Relaxed structures from a DFT study of Sn on Co's site in Co (P63/mmc)

They can include metastable forms and reference structures, such as a clean host or a free molecule. Learned potentials proposed many of the starting structures, and made any amorphous part.

A periodic cell (Co95Sn, net moment 158.6 μB), relaxed in RPBE:
96
Lattice="10.0649 0 0 -5.0325 8.7165 0 0 0 12.2159" pbc="T T T"
Co 2.604 1.45 1.013
Co 7.468 1.449 1.013
Sn 0.004 1.455 1.013
Co 5.037 1.453 1.013
Co 3.787 3.638 1.013
Co 6.286 3.638 1.013
Co -1.293 3.709 1.013
Co 1.3 3.709 1.013
Co -2.512 5.813 1.013
Co 0.004 5.829 1.013
Co 2.519 5.813 1.013
Co 5.036 5.803 1.013
Co -3.725 7.921 1.013
Co 3.732 7.921 1.013
Co -1.24 7.983 1.013
Co 1.247 7.983 1.013
Co 2.521 2.907 3.047
Co 7.551 2.907 3.047
Co 5.036 7.264 3.047
Co 1.302 0.705 3.147
Co 3.789 0.723 3.056
Co 6.283 0.723 3.056
Co 8.771 0.705 3.147
Co 5.036 2.905 3.051
Co 0.004 2.953 3.147
Co -1.256 5.098 3.056
Co 1.264 5.098 3.056
Co 3.776 5.087 3.05
Co 6.296 5.087 3.051
Co -2.503 7.258 3.056
Co 0.004 7.265 3.06
Co 2.511 7.258 3.056
Co 0.004 1.454 5.107
Co 2.53 1.457 5.098
Co 5.036 1.457 5.09
Co 7.542 1.457 5.098
Co -1.263 3.641 5.098
Co 1.27 3.641 5.098
Co 3.779 3.634 5.083
Co 6.293 3.634 5.083
Co -2.515 5.811 5.09
Co 0.003 5.812 5.092
Co 2.522 5.811 5.09
Co 5.036 5.811 5.083
Co -3.768 7.981 5.098
Co -1.255 7.991 5.093
Co 1.262 7.991 5.093
Co 3.775 7.981 5.098
Co 1.268 0.724 7.121
Co 3.783 0.723 7.12
Co 6.289 0.723 7.121
Co 8.804 0.724 7.121
Co 0.003 2.915 7.121
Co 2.521 2.908 7.12
Co 5.036 2.906 7.12
Co 7.55 2.908 7.121
Co -1.254 5.093 7.121
Co 1.261 5.093 7.12
Co 3.778 5.086 7.12
Co 6.294 5.086 7.121
Co -2.506 7.262 7.12
Co 0.003 7.265 7.12
Co 2.513 7.262 7.12
Co 5.036 7.263 7.121
Co 0.004 1.454 9.135
Co 2.53 1.457 9.144
Co 7.542 1.457 9.144
Co -1.262 3.641 9.144
Co 1.27 3.641 9.144
Co 0.003 5.812 9.149
Co -3.768 7.981 9.144
Co -1.255 7.991 9.149
Co 1.262 7.991 9.149
Co 3.775 7.981 9.144
Co 5.036 1.457 9.152
Co 3.779 3.634 9.16
Co 6.293 3.634 9.159
Co -2.515 5.811 9.152
Co 2.522 5.811 9.152
Co 5.036 5.811 9.159
Co 1.301 0.705 11.095
Co 8.771 0.705 11.095
Co 0.004 2.953 11.095
Co 3.789 0.724 11.185
Co 6.283 0.723 11.185
Co 2.521 2.908 11.194
Co 5.036 2.905 11.191
Co 7.551 2.908 11.194
Co -1.256 5.098 11.185
Co 1.264 5.098 11.185
Co 3.776 5.087 11.19
Co 6.296 5.087 11.191
Co -2.503 7.258 11.185
Co 0.004 7.265 11.181
Co 2.511 7.258 11.185
Co 5.036 7.264 11.194

A periodic cell (Co95Sn, net moment 154.2 μB), relaxed in RPBE:
96
Lattice="10.0649 0 0 -5.0325 8.7165 0 0 0 12.2159" pbc="T T T"
Co 2.601 1.449 1.018
Co 7.464 1.449 1.018
Sn 0 1.453 1.018
Co 5.032 1.451 1.018
Co 3.783 3.637 1.018
Co 6.282 3.637 1.018
Co -1.297 3.707 1.018
Co 1.297 3.707 1.018
Co -2.515 5.812 1.018
Co 0 5.827 1.018
Co 2.515 5.812 1.018
Co 5.032 5.801 1.018
Co -3.729 7.919 1.018
Co 3.729 7.919 1.018
Co -1.244 7.982 1.018
Co 1.244 7.982 1.018
Co 3.785 0.723 3.061
Co 6.28 0.723 3.061
Co 2.517 2.906 3.053
Co 5.032 2.904 3.056
Co 7.548 2.906 3.053
Co -1.26 5.096 3.061
Co 1.26 5.096 3.061
Co 3.773 5.085 3.056
Co 6.292 5.085 3.056
Co -2.508 7.256 3.061
Co 0 7.264 3.064
Co 2.508 7.256 3.061
Co 5.032 7.262 3.053
Co 1.299 0.703 3.152
Co 8.766 0.703 3.152
Co 0 2.952 3.152
Co 0 1.453 5.111
Co 2.527 1.456 5.104
Co 5.032 1.456 5.095
Co 7.538 1.456 5.104
Co -1.266 3.64 5.104
Co 1.266 3.64 5.104
Co 3.775 3.632 5.088
Co 6.29 3.632 5.088
Co -2.519 5.809 5.095
Co 0 5.811 5.098
Co 2.519 5.809 5.095
Co 5.032 5.81 5.088
Co -3.772 7.979 5.104
Co -1.258 7.99 5.098
Co 1.258 7.99 5.098
Co 3.772 7.979 5.104
Co 1.265 0.723 7.126
Co 3.78 0.721 7.126
Co 6.285 0.721 7.126
Co 8.8 0.723 7.126
Co 0 2.913 7.126
Co 2.518 2.907 7.126
Co 5.032 2.905 7.126
Co 7.547 2.907 7.126
Co -1.257 5.092 7.126
Co 1.257 5.092 7.126
Co 3.774 5.085 7.126
Co 6.291 5.085 7.126
Co -2.509 7.262 7.126
Co 0 7.264 7.126
Co 2.509 7.262 7.126
Co 5.032 7.262 7.126
Co 0 1.453 9.141
Co 2.527 1.456 9.148
Co 7.538 1.456 9.148
Co -1.266 3.64 9.148
Co 1.266 3.64 9.148
Co -3.772 7.979 9.148
Co 3.772 7.979 9.148
Co 5.032 1.456 9.157
Co 3.775 3.632 9.164
Co 6.29 3.632 9.164
Co -2.519 5.809 9.157
Co 0 5.811 9.154
Co 2.519 5.809 9.157
Co 5.032 5.81 9.164
Co -1.258 7.99 9.154
Co 1.258 7.99 9.154
Co 1.299 0.703 11.099
Co 8.766 0.703 11.099
Co 0 2.952 11.099
Co 3.785 0.723 11.191
Co 6.28 0.723 11.191
Co 2.517 2.906 11.199
Co 5.032 2.904 11.195
Co 7.548 2.906 11.199
Co -1.26 5.096 11.191
Co 1.26 5.096 11.191
Co 3.773 5.085 11.195
Co 6.292 5.085 11.195
Co -2.508 7.256 11.191
Co 0 7.264 11.187
Co 2.508 7.256 11.191
Co 5.032 7.262 11.199

A periodic cell (Co95Sn, net moment 147.3 μB), relaxed in PBEsol:
96
Lattice="9.825 0 0 -4.9125 8.5087 0 0 0 11.9028" pbc="T T T"
Sn 0 1.418 0.992
Co 2.537 1.416 0.992
Co 4.912 1.415 0.992
Co 7.288 1.416 0.992
Co 3.692 3.549 0.992
Co 6.133 3.549 0.992
Co -1.267 3.616 0.992
Co 1.267 3.616 0.992
Co -2.454 5.674 0.992
Co 0 5.685 0.992
Co 2.454 5.674 0.992
Co 4.912 5.664 0.992
Co -3.642 7.731 0.992
Co 3.642 7.731 0.992
Co -1.217 7.793 0.992
Co 1.217 7.793 0.992
Co 3.694 0.706 2.984
Co 6.131 0.706 2.984
Co 2.457 2.836 2.975
Co 4.912 2.835 2.978
Co 7.368 2.836 2.975
Co -1.231 4.973 2.984
Co 1.231 4.973 2.984
Co 3.683 4.964 2.978
Co 6.142 4.964 2.978
Co -2.449 7.083 2.984
Co 0 7.091 2.982
Co 2.449 7.083 2.984
Co 4.912 7.09 2.975
Co 1.269 0.686 3.068
Co 8.556 0.686 3.068
Co 0 2.883 3.068
Co 0 1.418 4.975
Co 2.467 1.421 4.976
Co 4.912 1.421 4.965
Co 7.358 1.421 4.976
Co 3.685 3.546 4.957
Co 6.14 3.546 4.957
Co -1.235 3.553 4.976
Co 1.235 3.553 4.976
Co -2.459 5.671 4.965
Co 0 5.673 4.965
Co 2.459 5.671 4.965
Co 4.912 5.671 4.957
Co -3.681 7.789 4.976
Co -1.227 7.799 4.965
Co 1.227 7.799 4.965
Co 3.681 7.789 4.976
Co 1.232 0.707 6.943
Co 3.689 0.704 6.943
Co 6.136 0.704 6.943
Co 8.593 0.707 6.943
Co 0 2.841 6.943
Co 2.458 2.838 6.943
Co 4.912 2.837 6.943
Co 7.367 2.838 6.943
Co -1.226 4.97 6.943
Co 1.226 4.97 6.943
Co 3.685 4.963 6.943
Co 6.14 4.963 6.943
Co -2.45 7.089 6.943
Co 0 7.091 6.943
Co 2.45 7.089 6.943
Co 4.912 7.088 6.943
Co 0 1.418 8.912
Co 2.467 1.421 8.911
Co 4.912 1.421 8.922
Co 7.358 1.421 8.911
Co 3.685 3.546 8.93
Co 6.14 3.546 8.93
Co -1.235 3.553 8.911
Co 1.235 3.553 8.911
Co -2.459 5.671 8.922
Co 0 5.673 8.921
Co 2.459 5.671 8.922
Co 4.912 5.671 8.93
Co -3.681 7.789 8.911
Co -1.227 7.799 8.921
Co 1.227 7.799 8.921
Co 3.681 7.789 8.911
Co 1.269 0.686 10.819
Co 8.556 0.686 10.819
Co 0 2.883 10.819
Co 3.694 0.706 10.903
Co 6.131 0.706 10.903
Co 2.457 2.836 10.912
Co 4.912 2.835 10.908
Co 7.368 2.836 10.912
Co -1.231 4.973 10.903
Co 1.231 4.973 10.903
Co 3.683 4.964 10.908
Co 6.142 4.964 10.908
Co -2.449 7.083 10.903
Co 0 7.091 10.904
Co 2.449 7.083 10.903
Co 4.912 7.09 10.912
